Relaxed point defects in Mg4ZrN4 (P-1)

Each is one defect in a periodic cell, named by the atoms that it adds and removes. Nearby atoms may have rearranged, and its site needn't be the most stable one. Unless it was free, the lattice is the bulk crystal's, which may come from another functional.

One interstitial N atom (Mg32N33Zr8, net moment 1 μB), relaxed in r2SCAN with the lattice free:
73
Lattice="9.0232 -5.2507 0.0055 6.4422 2.6863 -7.954 19.7428 7.8369 -7.9577" pbc="T T T"
Mg 29.309 7.829 -15.386
N 25.516 9.171 -14.979
Zr 28.458 5.455 -13.718
Mg 26.341 7.76 -13.677
N 24.617 6.563 -13.495
N 25.314 3.185 -11.955
N 21.805 8.239 -11.976
Mg 27.28 2.499 -11.913
N 22.091 4.782 -11.899
Mg 20.017 5.199 -11.925
Mg 25.363 5.284 -11.925
Mg 23.839 7.989 -11.937
N 28.225 4.353 -11.825
N 27.417 5.494 -11.787
N 22.592 1.435 -10.39
N 24.701 6.651 -10.383
N 19.159 6.591 -10.344
Mg 20.897 0.157 -10.225
Zr 18.749 2.486 -10.226
Zr 24.36 2.513 -10.218
Mg 17.435 5.379 -10.194
Mg 22.996 5.42 -10.195
Zr 20.876 7.759 -10.207
N 12.652 3.985 -8.913
N 18.184 3.958 -8.893
N 23.836 3.99 -8.91
N 19.802 1.331 -8.788
N 25.387 1.343 -8.785
N 21.937 6.584 -8.78
N 14.24 1.372 -8.682
Mg 21.707 2.442 -8.634
Mg 27.295 2.41 -8.573
Mg 10.593 2.515 -8.616
Mg 16.195 2.526 -8.589
Mg 17.926 0.141 -8.476
Mg 14.449 5.371 -8.549
Mg 20.015 5.357 -8.542
Mg 20.75 -0.081 -7.429
Mg 17.294 5.162 -7.392
Mg 15.199 -0.033 -7.32
Mg 19.016 2.806 -7.329
Mg 24.63 2.796 -7.339
Mg 7.919 2.887 -7.306
Mg 13.504 2.864 -7.331
N 20.954 3.928 -7.21
N 15.385 3.981 -7.17
N 13.243 -1.273 -7.129
N 22.515 1.257 -7.074
N 9.84 3.983 -7.128
N 11.336 1.283 -7.03
N 17.02 1.348 -7.006
Zr 14.304 -2.417 -5.7
Mg 12.159 -0.111 -5.703
Mg 17.799 -0.074 -5.678
Zr 10.872 2.779 -5.73
Zr 16.411 2.83 -5.715
Mg 14.287 5.146 -5.711
N 10.443 -1.343 -5.567
N 16.068 -1.316 -5.532
N 12.656 3.811 -5.526
Mg 11.32 -2.711 -3.978
Mg 15.224 0.049 -3.981
Mg 9.584 0.117 -3.987
N 13.161 0.46 -4.025
N 7.516 0.593 -4.021
N 10.004 2.21 -3.952
Mg 7.945 2.616 -3.984
N 13.399 -2.995 -3.949
N 10.524 -1.212 -2.458
Zr 6.771 -0.206 -2.271
Mg 8.902 -2.446 -2.099
N 9.707 -3.856 -0.864
Mg 5.886 -2.525 -0.533
